Y2Sc2Sn2N (I4/mmm)

Y2Sc2Sn2N was built from Y2Sc2Ge2N (I4/mmm; itself a constructed crystal) by replacing Ge by Sn.

The DFT code relaxed the cell in r2SCAN, with the DFT code's soft PAW datasets, plane waves to 500 eV, Gaussian smearing of 0.1 eV. A copy was also relaxed with the hybrid HSE06.

Computing times, on virtual CPUs of a shared AMD EPYC server
Method | k-points | One run
r2SCAN | 8×8×8 | 51 s on 1 CPU
r2SCAN+SOC | 8×8×8 | 64 s on 2 CPUs
HSE06 | 7×7×7 | 53 s on 6 CPUs
HISS | 7×7×7 | 53 s on 6 CPUs
One run is the wall time to compute the 7-atom cell from scratch, at fixed geometry with those k-points, plus any analysis of its bands, orbitals and charges, which differs between methods.

The resistivity is only the part that phonons cause in a perfect, ordered crystal, by the Boltzmann equation with harmonic phonons and no thermal expansion. In tests, half of 74 compounds measured 1.1 to 2 times r2SCAN's value, or 1.2 to 2.1 times PBEsol's, in part from their defects. A quarter measured more, carbides often several times as much, and a few about a third less than was computed. With a mean free path under about 3 nm a real metal's resistivity begins to saturate. That is left out, and may be why PBEsol puts titanium's and vanadium's about 25% high. Vanadium's is 60% high in r2SCAN, which makes its coupling too strong. The mean over directions is the inverse of the mean conductivity, and is near a polycrystal's value. HSE06 tends to make a metal's bands too wide and its moments too large, so a GGA is often nearer to measurement.

data_Y2Sc2Sn2N
_symmetry_space_group_name_H-M 'I4/mmm'
_symmetry_Int_Tables_number 139
_cell_length_a 4.44
_cell_length_b 4.44
_cell_length_c 15.811
_cell_angle_alpha 90
_cell_angle_beta 90
_cell_angle_gamma 90
loop_
_atom_site_label
_atom_site_fract_x
_atom_site_fract_y
_atom_site_fract_z
N1 0 0 0
Sc1 0 0.5 0
Sn1 0 0 0.3632
Y1 0 0 0.1606

Property | r2SCAN | HSE06
Formation energy (eV/atom) | −1.274 | −1.241
Volume per atom (Å³) | 22.26 | 22.12
Resistivity from phonons at 300 K (mean over directions), in μΩ cm | 96 | n/a

It has no band gap in r2SCAN, and the states at the Fermi level are mainly Y d and Sc d. It has none in HSE06 or HISS either.

At 0 K, r2SCAN finds no imaginary vibration in a supercell of 189 atoms.